Relaxed structures from a DFT study of Mo(CO)(NO) adsorbed on Mo(111)

They can include metastable forms and reference structures, such as a clean host or a free molecule. Learned potentials proposed many of the starting structures, and made any amorphous part.

A slab (CMo85NO2), relaxed in rev-vdW-DF2 with the first 42 atoms held:
89
Lattice="11.7814 0 0 -5.8907 10.203 0 0 0 25" pbc="T T F"
Mo 9.257 0.486 6
Mo 1.683 1.943 6
Mo 5.891 3.401 6
Mo -1.683 4.859 6
Mo 2.525 6.316 6
Mo 6.732 7.774 6
Mo -0.841 9.231 6
Mo 6.732 0.972 6.909
Mo -0.841 2.429 6.909
Mo 3.366 3.887 6.909
Mo 7.574 5.344 6.909
Mo 0 6.802 6.909
Mo 4.208 8.26 6.909
Mo -3.366 9.717 6.909
Mo 0 0 7.818
Mo 4.208 1.458 7.818
Mo 8.415 2.915 7.818
Mo 0.842 4.373 7.818
Mo 5.049 5.83 7.818
Mo -2.525 7.288 7.818
Mo 1.683 8.745 7.818
Mo 9.257 0.486 8.727
Mo 1.683 1.943 8.727
Mo 5.891 3.401 8.727
Mo -1.683 4.859 8.727
Mo 2.525 6.316 8.727
Mo 6.732 7.774 8.727
Mo -0.841 9.231 8.727
Mo 6.732 0.972 9.636
Mo -0.841 2.429 9.636
Mo 3.366 3.887 9.636
Mo 7.574 5.344 9.636
Mo 0 6.802 9.636
Mo 4.208 8.26 9.636
Mo -3.366 9.717 9.636
Mo 0 0 10.545
Mo 4.208 1.458 10.545
Mo 8.415 2.915 10.545
Mo 0.842 4.373 10.545
Mo 5.049 5.83 10.545
Mo -2.525 7.288 10.545
Mo 1.683 8.745 10.545
Mo 5.882 3.403 11.449
Mo 9.257 0.479 11.466
Mo 1.68 1.944 11.471
Mo -1.679 4.865 11.462
Mo 2.525 6.317 11.471
Mo 6.734 7.772 11.474
Mo -0.843 9.234 11.469
Mo 6.731 0.962 12.396
Mo -0.839 2.429 12.399
Mo 3.362 3.883 12.357
Mo 7.573 5.348 12.397
Mo -0.002 6.795 12.397
Mo 4.208 8.255 12.4
Mo -3.368 9.711 12.403
Mo 8.425 2.912 13.236
Mo 4.205 1.463 13.303
Mo 0.842 4.37 13.299
Mo 5.045 5.817 13.303
Mo -2.529 7.278 13.301
Mo 1.662 8.755 13.303
Mo 5.878 10.201 13.299
Mo 1.666 1.931 14.247
Mo 5.911 3.39 14.166
Mo 2.523 6.336 14.242
Mo 9.242 0.494 14.255
Mo -1.691 4.835 14.252
Mo 6.716 7.774 14.283
Mo -0.87 9.235 14.276
Mo -0.822 2.441 15.039
Mo 3.341 3.886 15.019
Mo 0 6.775 15.024
Mo 4.189 8.267 15.023
Mo -3.384 9.706 15.028
Mo 6.709 0.961 15.063
Mo 7.559 5.35 15.054
Mo 5.877 10.191 15.745
Mo 4.21 1.465 15.829
Mo 0.845 4.386 15.816
Mo 5.05 5.813 15.819
Mo -2.523 7.285 15.758
Mo 1.655 8.729 15.756
Mo 8.382 2.916 15.884
Mo 5.686 3.435 16.88
C 3.769 3.798 17.211
O 2.532 4.042 17.301
N 7.687 3.063 17.627
O 6.794 3.232 18.582

A slab (CMo85NO2), relaxed in rev-vdW-DF2 with the first 42 atoms held:
89
Lattice="11.7814 0 0 -5.8907 10.203 0 0 0 25" pbc="T T F"
Mo 9.257 0.486 6
Mo 1.683 1.943 6
Mo 5.891 3.401 6
Mo -1.683 4.859 6
Mo 2.525 6.316 6
Mo 6.732 7.774 6
Mo -0.841 9.231 6
Mo 6.732 0.972 6.909
Mo -0.841 2.429 6.909
Mo 3.366 3.887 6.909
Mo 7.574 5.344 6.909
Mo 0 6.802 6.909
Mo 4.208 8.26 6.909
Mo -3.366 9.717 6.909
Mo 0 0 7.818
Mo 4.208 1.458 7.818
Mo 8.415 2.915 7.818
Mo 0.842 4.373 7.818
Mo 5.049 5.83 7.818
Mo -2.525 7.288 7.818
Mo 1.683 8.745 7.818
Mo 9.257 0.486 8.727
Mo 1.683 1.943 8.727
Mo 5.891 3.401 8.727
Mo -1.683 4.859 8.727
Mo 2.525 6.316 8.727
Mo 6.732 7.774 8.727
Mo -0.841 9.231 8.727
Mo 6.732 0.972 9.636
Mo -0.841 2.429 9.636
Mo 3.366 3.887 9.636
Mo 7.574 5.344 9.636
Mo 0 6.802 9.636
Mo 4.208 8.26 9.636
Mo -3.366 9.717 9.636
Mo 0 0 10.545
Mo 4.208 1.458 10.545
Mo 8.415 2.915 10.545
Mo 0.842 4.373 10.545
Mo 5.049 5.83 10.545
Mo -2.525 7.288 10.545
Mo 1.683 8.745 10.545
Mo -1.679 4.851 11.448
Mo 9.262 0.487 11.479
Mo 1.67 1.945 11.477
Mo 5.898 3.406 11.464
Mo 2.524 6.313 11.471
Mo 6.732 7.78 11.46
Mo -0.838 9.232 11.461
Mo 6.739 0.974 12.391
Mo -0.844 2.436 12.411
Mo 3.364 3.881 12.385
Mo 7.575 5.335 12.385
Mo 0.002 6.791 12.355
Mo 4.208 8.268 12.396
Mo -3.374 9.718 12.374
Mo 11.757 0.031 13.322
Mo 4.209 1.462 13.281
Mo 8.441 2.905 13.31
Mo 0.809 4.349 13.322
Mo 5.055 5.839 13.295
Mo -2.514 7.29 13.292
Mo 1.681 8.729 13.296
Mo 1.678 1.935 14.228
Mo -1.701 4.877 14.181
Mo 2.538 6.3 14.227
Mo 6.744 7.756 14.215
Mo -0.849 9.237 14.201
Mo 9.242 0.494 14.259
Mo 5.855 3.426 14.252
Mo 6.691 0.906 15.004
Mo 3.372 3.875 15.013
Mo 0.012 6.817 15.025
Mo 4.183 8.256 15.027
Mo -3.359 9.713 14.993
Mo 7.557 5.383 15.067
Mo -0.868 2.405 15.374
Mo 4.209 1.473 15.738
Mo 8.246 2.91 15.845
Mo 0.922 4.395 15.809
Mo 5.053 5.843 15.762
Mo -2.574 7.334 15.829
Mo 1.647 8.733 15.816
Mo -5.816 10.081 15.866
Mo -1.572 5.001 16.751
O -0.163 1.388 16.936
N 9.716 3.183 17.049
C -0.514 6.675 17.144
O 0.385 7.571 17.279

A slab (CMo85NO2), relaxed in rev-vdW-DF2 with the first 42 atoms held:
89
Lattice="11.7814 0 0 -5.8907 10.203 0 0 0 25" pbc="T T F"
Mo 9.257 0.486 6
Mo 1.683 1.943 6
Mo 5.891 3.401 6
Mo -1.683 4.859 6
Mo 2.525 6.316 6
Mo 6.732 7.774 6
Mo -0.841 9.231 6
Mo 6.732 0.972 6.909
Mo -0.841 2.429 6.909
Mo 3.366 3.887 6.909
Mo 7.574 5.344 6.909
Mo 0 6.802 6.909
Mo 4.208 8.26 6.909
Mo -3.366 9.717 6.909
Mo 0 0 7.818
Mo 4.208 1.458 7.818
Mo 8.415 2.915 7.818
Mo 0.842 4.373 7.818
Mo 5.049 5.83 7.818
Mo -2.525 7.288 7.818
Mo 1.683 8.745 7.818
Mo 9.257 0.486 8.727
Mo 1.683 1.943 8.727
Mo 5.891 3.401 8.727
Mo -1.683 4.859 8.727
Mo 2.525 6.316 8.727
Mo 6.732 7.774 8.727
Mo -0.841 9.231 8.727
Mo 6.732 0.972 9.636
Mo -0.841 2.429 9.636
Mo 3.366 3.887 9.636
Mo 7.574 5.344 9.636
Mo 0 6.802 9.636
Mo 4.208 8.26 9.636
Mo -3.366 9.717 9.636
Mo 0 0 10.545
Mo 4.208 1.458 10.545
Mo 8.415 2.915 10.545
Mo 0.842 4.373 10.545
Mo 5.049 5.83 10.545
Mo -2.525 7.288 10.545
Mo 1.683 8.745 10.545
Mo 2.516 6.312 11.446
Mo 9.259 0.478 11.466
Mo 1.681 1.944 11.465
Mo 5.89 3.403 11.465
Mo -1.682 4.863 11.472
Mo 6.736 7.77 11.47
Mo -0.843 9.23 11.473
Mo 6.734 0.966 12.391
Mo -0.85 2.424 12.388
Mo 3.36 3.886 12.354
Mo 7.58 5.347 12.4
Mo -0.009 6.789 12.37
Mo 4.205 8.257 12.396
Mo -3.362 9.712 12.396
Mo 4.199 1.468 13.297
Mo 8.412 2.912 13.287
Mo 0.828 4.38 13.306
Mo 5.041 5.824 13.302
Mo -2.501 7.286 13.317
Mo 1.665 8.737 13.307
Mo 5.893 10.172 13.296
Mo 1.663 1.937 14.238
Mo 5.893 3.414 14.223
Mo 2.52 6.303 14.17
Mo 9.285 0.486 14.27
Mo -1.665 4.862 14.302
Mo 6.739 7.753 14.277
Mo -0.833 9.237 14.252
Mo 6.708 1.012 15.015
Mo -0.855 2.394 15.015
Mo 3.371 3.866 15.033
Mo 7.578 5.339 15.024
Mo -3.337 9.738 15.028
Mo 4.204 8.234 15.076
Mo -0.014 6.808 15.179
Mo 8.405 2.91 15.736
Mo 4.202 1.483 15.811
Mo 0.775 4.256 15.809
Mo 5.057 5.856 15.832
Mo -2.585 7.305 15.783
Mo 1.708 8.847 15.823
Mo 5.899 10.174 15.757
Mo 2.458 6.096 16.803
N 0.801 7.43 16.972
C 3.468 4.435 17.18
O 3.822 3.213 17.264
O 1.211 6.855 18.178

A slab (CMo85NO2), relaxed in rev-vdW-DF2 with the first 42 atoms held:
89
Lattice="11.7814 0 0 -5.8907 10.203 0 0 0 25" pbc="T T F"
Mo 9.257 0.486 6
Mo 1.683 1.943 6
Mo 5.891 3.401 6
Mo -1.683 4.859 6
Mo 2.525 6.316 6
Mo 6.732 7.774 6
Mo -0.841 9.231 6
Mo 6.732 0.972 6.909
Mo -0.841 2.429 6.909
Mo 3.366 3.887 6.909
Mo 7.574 5.344 6.909
Mo 0 6.802 6.909
Mo 4.208 8.26 6.909
Mo -3.366 9.717 6.909
Mo 0 0 7.818
Mo 4.208 1.458 7.818
Mo 8.415 2.915 7.818
Mo 0.842 4.373 7.818
Mo 5.049 5.83 7.818
Mo -2.525 7.288 7.818
Mo 1.683 8.745 7.818
Mo 9.257 0.486 8.727
Mo 1.683 1.943 8.727
Mo 5.891 3.401 8.727
Mo -1.683 4.859 8.727
Mo 2.525 6.316 8.727
Mo 6.732 7.774 8.727
Mo -0.841 9.231 8.727
Mo 6.732 0.972 9.636
Mo -0.841 2.429 9.636
Mo 3.366 3.887 9.636
Mo 7.574 5.344 9.636
Mo 0 6.802 9.636
Mo 4.208 8.26 9.636
Mo -3.366 9.717 9.636
Mo 0 0 10.545
Mo 4.208 1.458 10.545
Mo 8.415 2.915 10.545
Mo 0.842 4.373 10.545
Mo 5.049 5.83 10.545
Mo -2.525 7.288 10.545
Mo 1.683 8.745 10.545
Mo 9.254 0.491 11.469
Mo 1.683 1.938 11.461
Mo 5.9 3.41 11.482
Mo -1.698 4.859 11.456
Mo 2.53 6.318 11.453
Mo 6.729 7.771 11.477
Mo -0.843 9.221 11.466
Mo 6.731 0.973 12.388
Mo -0.849 2.426 12.39
Mo 3.38 3.887 12.374
Mo 7.576 5.341 12.414
Mo -0.018 6.799 12.384
Mo 4.212 8.251 12.386
Mo -3.364 9.708 12.387
Mo 0.843 4.36 13.234
Mo 11.763 0.014 13.293
Mo 4.199 1.454 13.273
Mo 8.417 2.956 13.32
Mo 5.083 5.832 13.318
Mo -2.554 7.257 13.309
Mo 1.682 8.731 13.279
Mo 1.682 1.963 14.207
Mo 5.893 3.408 14.243
Mo -1.661 4.851 14.213
Mo 2.476 6.297 14.192
Mo 9.226 0.49 14.254
Mo 6.737 7.769 14.252
Mo -0.823 9.242 14.253
Mo 6.696 0.94 15.002
Mo 3.381 3.877 14.99
Mo 4.186 8.266 14.998
Mo -3.397 9.773 14.998
Mo -0.82 2.412 15.066
Mo 0.007 6.799 15.051
Mo 7.53 5.397 15.393
Mo 4.206 1.429 15.735
Mo 11.75 0.002 15.756
Mo 8.445 2.8 15.812
Mo -2.472 7.421 15.819
Mo 1.684 8.714 15.751
Mo 0.888 4.389 15.862
Mo 4.864 5.844 15.871
Mo -1.817 4.636 16.895
O 6.287 5.301 16.944
N -3.011 6.024 17.077
C 0.085 3.614 17.49
O -0.723 3.501 18.419

A slab (CMo85NO2), relaxed in rev-vdW-DF2 with the first 42 atoms held:
89
Lattice="11.7814 0 0 -5.8907 10.203 0 0 0 25" pbc="T T F"
Mo 9.257 0.486 6
Mo 1.683 1.943 6
Mo 5.891 3.401 6
Mo -1.683 4.859 6
Mo 2.525 6.316 6
Mo 6.732 7.774 6
Mo -0.841 9.231 6
Mo 6.732 0.972 6.909
Mo -0.841 2.429 6.909
Mo 3.366 3.887 6.909
Mo 7.574 5.344 6.909
Mo 0 6.802 6.909
Mo 4.208 8.26 6.909
Mo -3.366 9.717 6.909
Mo 0 0 7.818
Mo 4.208 1.458 7.818
Mo 8.415 2.915 7.818
Mo 0.842 4.373 7.818
Mo 5.049 5.83 7.818
Mo -2.525 7.288 7.818
Mo 1.683 8.745 7.818
Mo 9.257 0.486 8.727
Mo 1.683 1.943 8.727
Mo 5.891 3.401 8.727
Mo -1.683 4.859 8.727
Mo 2.525 6.316 8.727
Mo 6.732 7.774 8.727
Mo -0.841 9.231 8.727
Mo 6.732 0.972 9.636
Mo -0.841 2.429 9.636
Mo 3.366 3.887 9.636
Mo 7.574 5.344 9.636
Mo 0 6.802 9.636
Mo 4.208 8.26 9.636
Mo -3.366 9.717 9.636
Mo 0 0 10.545
Mo 4.208 1.458 10.545
Mo 8.415 2.915 10.545
Mo 0.842 4.373 10.545
Mo 5.049 5.83 10.545
Mo -2.525 7.288 10.545
Mo 1.683 8.745 10.545
Mo 9.255 0.48 11.468
Mo 1.683 1.948 11.465
Mo 5.887 3.404 11.469
Mo -1.684 4.863 11.472
Mo 2.515 6.323 11.45
Mo 6.737 7.776 11.469
Mo -0.838 9.235 11.472
Mo 6.726 0.973 12.397
Mo -0.84 2.424 12.391
Mo 3.367 3.88 12.391
Mo 7.576 5.341 12.398
Mo -0.008 6.811 12.366
Mo 4.214 8.259 12.39
Mo -3.361 9.71 12.391
Mo 4.189 1.47 13.297
Mo 8.411 2.909 13.29
Mo 0.828 4.386 13.301
Mo 5.052 5.837 13.289
Mo -2.501 7.295 13.307
Mo 1.671 8.729 13.31
Mo 5.887 10.193 13.286
Mo -1.682 4.864 14.242
Mo 2.528 6.314 14.16
Mo 9.245 0.484 14.261
Mo 1.683 1.935 14.263
Mo 5.889 3.401 14.276
Mo 6.745 7.75 14.259
Mo -0.814 9.24 14.297
Mo 6.709 1.002 15.023
Mo -0.861 2.402 15.007
Mo 7.608 5.328 15.02
Mo -3.372 9.706 15.014
Mo 3.354 3.908 15.075
Mo 4.23 8.264 15.056
Mo -0.035 6.808 15.16
Mo 8.399 2.908 15.746
Mo 0.019 0.01 15.757
Mo 4.177 1.466 15.758
Mo 0.823 4.279 15.826
Mo 5.045 5.826 15.817
Mo -2.574 7.33 15.784
Mo 1.756 8.83 15.814
Mo 2.494 6.476 16.794
N 0.45 5.931 16.966
C 4.221 6.988 17.698
O 1.038 6.321 18.17
O 5.186 7.218 18.355
